Relaxed structures: In2S3

In In2S3, every S atom was replaced by Se or Te. Each began in the structure of In2S3, and the atoms and the lattice relaxed within its symmetry.

In2S3 (R-3m), relaxed in r2SCAN+D3(BJ) (VASP):
{"group": "R-3m", "cell": {"a": 3.8, "c": 26.861}, "sites": [["In", "6c", 0, 0, 0.3996], ["S", "3a", 0, 0, 0], ["S", "6c", 0, 0, 0.2218]]}

In2S3 (R-3m), relaxed in rev-vdW-DF2 (VASP):
{"group": "R-3m", "cell": {"a": 3.827, "c": 26.596}, "sites": [["In", "6c", 0, 0, 0.4005], ["S", "3a", 0, 0, 0], ["S", "6c", 0, 0, 0.2196]]}

In2S3 (R-3m), relaxed in vdW-DF (SIESTA):
{"group": "R-3m", "cell": {"a": 3.938, "c": 27.942}, "sites": [["In", "6c", 0, 0, 0.3993], ["S", "3a", 0, 0, 0], ["S", "6c", 0, 0, 0.2225]]}

In2Se3 (R-3m), unstable to distortion according to a learned potential, relaxed in r2SCAN+D3(BJ) (VASP):
{"group": "R-3m", "cell": {"a": 3.96, "c": 28.116}, "sites": [["In", "6c", 0, 0, 0.3994], ["Se", "3a", 0, 0, 0], ["Se", "6c", 0, 0, 0.2201]]}

In2Se3 (R-3m), unstable to distortion according to a learned potential, relaxed in rev-vdW-DF2 (VASP):
{"group": "R-3m", "cell": {"a": 4.003, "c": 27.551}, "sites": [["In", "6c", 0, 0, 0.4009], ["Se", "3a", 0, 0, 0], ["Se", "6c", 0, 0, 0.2166]]}

In2Se3 (R-3m), unstable to distortion according to a learned potential, relaxed in vdW-DF (SIESTA):
{"group": "R-3m", "cell": {"a": 4.127, "c": 29.305}, "sites": [["In", "6c", 0, 0, 0.3993], ["Se", "3a", 0, 0, 0], ["Se", "6c", 0, 0, 0.2207]]}

In2Te3 (R-3m), relaxed in rev-vdW-DF2 (VASP):
{"group": "R-3m", "cell": {"a": 4.321, "c": 28.61}, "sites": [["In", "6c", 0, 0, 0.401], ["Te", "3a", 0, 0, 0], ["Te", "6c", 0, 0, 0.2123]]}

In2Te3 (R-3m), relaxed in vdW-DF (SIESTA):
{"group": "R-3m", "cell": {"a": 4.452, "c": 30.628}, "sites": [["In", "6c", 0, 0, 0.3999], ["Te", "3a", 0, 0, 0], ["Te", "6c", 0, 0, 0.2168]]}

In2Se3 (R-3m), held on the lattice of In2S3, relaxed in r2SCAN+D3(BJ) (VASP):
{"group": "R-3m", "cell": {"a": 3.8, "c": 26.848}, "sites": [["In", "6c", 0, 0, 0.4013], ["Se", "3a", 0, 0, 0], ["Se", "6c", 0, 0, 0.2141]]}

In2Se3 (R-3m), held on the lattice of In2S3, relaxed in rev-vdW-DF2 (VASP):
{"group": "R-3m", "cell": {"a": 3.828, "c": 26.588}, "sites": [["In", "6c", 0, 0, 0.4019], ["Se", "3a", 0, 0, 0], ["Se", "6c", 0, 0, 0.2116]]}

In2Se3 (R-3m), held on the lattice of In2S3, relaxed in vdW-DF (SIESTA):
{"group": "R-3m", "cell": {"a": 3.938, "c": 27.937}, "sites": [["In", "6c", 0, 0, 0.4013], ["Se", "3a", 0, 0, 0], ["Se", "6c", 0, 0, 0.2146]]}
